Relaxed surfaces of Sc5S2 (C2/c)

Miller indices refer to the conventional cell with roughly a = 14.5 Å, b = 5.9 Å, c = 6.2 Å, beta = 97.5°. A slab's termination, or an adsorbate's site, needn't be the most stable one. Unless it was free, the lattice is the bulk crystal's, which may come from another functional.

A (100) slab with S2Sc3 beyond the crystal's formula (8 S and 18 Sc atoms), relaxed in LDA:
26
Lattice="5.893 0 0 0 6.2317 0 0 0 26.3778" pbc="T T F"
Sc 3.362 2.46 7.615
Sc 2.531 5.575 7.615
S 4.767 0.385 7.73
S 1.126 3.5 7.73
Sc 0.695 1.423 9.162
Sc 5.198 4.539 9.162
Sc 3.62 0.783 10.073
Sc 2.273 3.899 10.073
S 1.855 1.835 11.548
S 4.038 4.951 11.548
Sc 5.476 2.862 11.778
Sc 0.417 5.977 11.778
Sc 3.5 0.621 13.189
Sc 2.393 3.736 13.189
Sc 0.417 1.495 14.6
Sc 5.476 4.611 14.6
S 4.038 2.522 14.83
S 1.855 5.638 14.83
Sc 3.62 0.458 16.305
Sc 2.273 3.574 16.305
Sc 5.198 2.934 17.215
Sc 0.695 6.05 17.215
S 4.767 0.857 18.647
S 1.126 3.972 18.647
Sc 2.531 1.897 18.763
Sc 3.362 5.013 18.763

A (100) slab with S2Sc beyond the crystal's formula (8 S and 16 Sc atoms), relaxed in LDA:
24
Lattice="5.893 0 0 0 6.2317 0 0 0 25.3131" pbc="T T F"
Sc 2.536 1.868 7.754
Sc 3.357 4.984 7.754
S 4.714 0.776 7.866
S 1.179 3.892 7.866
Sc 5.294 2.79 9.15
Sc 0.598 5.906 9.15
Sc 3.364 0.531 10.366
Sc 2.529 3.647 10.366
S 1.093 1.576 10.779
S 4.8 4.692 10.779
Sc 5.244 2.654 12.273
Sc 0.648 5.77 12.273
Sc 2.298 2.006 13.04
Sc 3.595 5.122 13.04
S 4.039 3.085 14.534
S 1.854 6.201 14.534
Sc 5.476 1.014 14.947
Sc 0.417 4.129 14.947
Sc 2.348 1.871 16.163
Sc 3.545 4.986 16.163
S 4.125 0.769 17.448
S 1.768 3.885 17.448
Sc 5.483 2.793 17.559
Sc 0.41 5.909 17.559

A (100) slab (16 S and 40 Sc atoms), relaxed in LDA:
56
Lattice="6.2317 0 0 0 11.7859 0 0 0 29.151" pbc="T T F"
Sc 1.599 5.461 7.586
Sc 4.715 6.325 7.586
Sc 2.413 2.61 8.887
Sc 5.618 3.486 8.874
Sc 2.502 8.3 8.874
Sc 5.529 9.176 8.887
S 0.362 1.181 9.066
S 3.478 10.605 9.066
S 3.454 4.836 9.252
S 0.338 6.95 9.252
Sc 4.53 0.661 10.469
Sc 1.414 11.125 10.469
Sc 1.38 5.182 10.682
Sc 4.496 6.604 10.682
Sc 0.758 2.276 11.429
Sc 3.874 9.51 11.429
Sc 3.891 3.616 11.454
Sc 0.775 8.17 11.454
S 4.935 1.838 12.91
S 1.819 9.948 12.91
S 1.828 4.005 12.967
S 4.944 7.781 12.967
Sc 2.849 0.419 13.09
Sc 5.965 11.367 13.09
Sc 5.964 5.475 13.281
Sc 2.848 6.311 13.281
Sc 0.598 2.38 14.568
Sc 3.759 3.513 14.583
Sc 0.643 8.273 14.583
Sc 3.714 9.406 14.568
Sc 4.625 0.418 15.869
Sc 1.509 11.367 15.869
Sc 1.508 5.474 16.061
Sc 4.624 6.312 16.061
S 2.529 1.888 16.184
S 5.654 4.055 16.241
S 2.538 7.731 16.241
S 5.644 9.898 16.184
Sc 0.466 2.277 17.697
Sc 3.599 3.617 17.722
Sc 0.483 8.169 17.722
Sc 3.582 9.509 17.697
Sc 2.977 0.711 18.469
Sc 6.093 11.075 18.469
Sc 6.059 5.232 18.682
Sc 2.943 6.554 18.682
S 0.903 1.057 19.899
S 4.019 10.729 19.899
S 3.995 4.712 20.085
S 0.879 7.074 20.085
Sc 4.97 2.407 20.277
Sc 1.944 3.283 20.264
Sc 5.059 8.503 20.264
Sc 1.855 9.379 20.277
Sc 2.758 0.432 21.565
Sc 5.874 11.354 21.565

A (100) slab with S2Sc2 beyond the crystal's formula (14 S and 32 Sc atoms), relaxed in LDA:
46
Lattice="8.5768 0 0 0.4788 8.5634 0 0 0 25.3131" pbc="T T F"
S 0.216 1.002 7.481
Sc 8.019 3.355 7.741
Sc 3.868 7.677 7.85
S 8.533 5.74 7.923
Sc 6.355 0.628 8.009
S 4.039 1.487 7.965
Sc 2.341 4.947 8.069
Sc 1.881 2.081 9.038
Sc 6.347 6.333 9.026
Sc 4.929 3.499 9.067
Sc 0.89 7.68 9.114
Sc 0.341 4.766 10.391
S 7.307 8.238 10.37
Sc 4.485 0.574 10.46
S 2.745 3.984 10.457
Sc 7.295 2.182 10.619
Sc 3.486 6.382 10.563
S 2.003 0.165 10.796
S 6.383 4.579 10.91
Sc 1.533 2.289 12.133
Sc 4.576 3.402 12.205
Sc 0.569 7.783 12.199
Sc 6.163 6.69 12.268
Sc 1.99 5.075 13.045
Sc 7.584 3.982 13.114
Sc 3.578 8.364 13.108
Sc 6.142 0.914 13.18
S 1.77 7.186 14.403
S 5.672 3.038 14.517
Sc 0.38 1.02 14.694
Sc 4.668 5.383 14.751
Sc 3.19 2.628 14.853
S 0.847 3.527 14.943
Sc 7.812 7 14.922
S 5.408 7.782 14.856
Sc 7.264 4.085 16.199
Sc 3.225 8.267 16.246
Sc 5.794 1.121 16.275
Sc 1.807 5.432 16.287
Sc 5.813 6.818 17.244
S 3.636 1.716 17.348
Sc 1.32 2.575 17.304
S 8.198 6.026 17.39
Sc 4.286 4.088 17.463
Sc 8.712 8.411 17.572
S 7.459 2.2 17.832

A (100) slab with Sc28 beyond the crystal's formula (8 S and 48 Sc atoms), relaxed in LDA:
56
Lattice="6.2317 0 0 0 11.7859 0 0 0 31.9241" pbc="T T F"
Sc 2.286 8.308 8.072
Sc 5.402 9.371 8.072
Sc 4.556 0.45 9.402
Sc 1.441 5.443 9.402
Sc 4.529 6.614 9.364
Sc 1.414 11.065 9.364
Sc 0.64 2.369 10.334
Sc 3.756 3.524 10.334
Sc 0.596 8.275 10.471
Sc 3.712 9.404 10.471
Sc 2.675 0.606 11.862
Sc 5.791 5.287 11.862
Sc 2.739 6.483 11.913
Sc 5.855 11.196 11.913
Sc 5.072 2.281 12.785
Sc 1.956 3.612 12.785
Sc 5.07 8.166 12.926
Sc 1.955 9.513 12.926
S 3.038 1.897 14.31
S 6.153 3.996 14.31
S 3.018 7.71 14.402
S 6.134 9.969 14.402
Sc 0.962 0.452 14.535
Sc 4.078 5.441 14.535
Sc 0.946 6.273 14.586
Sc 4.061 11.406 14.586
Sc 4.978 2.36 15.962
Sc 1.862 3.533 15.962
Sc 4.978 8.251 15.962
Sc 1.862 9.428 15.962
Sc 2.778 6.273 17.338
Sc 5.894 11.406 17.338
Sc 2.762 0.452 17.39
Sc 5.878 5.441 17.39
S 0.705 7.71 17.522
S 3.821 9.969 17.522
S 0.686 1.897 17.615
S 3.802 3.996 17.615
Sc 4.885 8.166 18.998
Sc 1.769 9.513 18.998
Sc 4.883 2.281 19.139
Sc 1.767 3.612 19.139
Sc 0.984 6.483 20.011
Sc 4.1 11.196 20.011
Sc 1.049 0.606 20.062
Sc 4.164 5.287 20.062
Sc 3.127 8.275 21.454
Sc 0.011 9.404 21.454
Sc 3.083 2.369 21.59
Sc 6.199 3.524 21.59
Sc 5.399 0.45 22.522
Sc 2.283 5.443 22.522
Sc 5.426 6.614 22.56
Sc 2.31 11.065 22.56
Sc 1.437 8.308 23.852
Sc 4.553 9.371 23.852
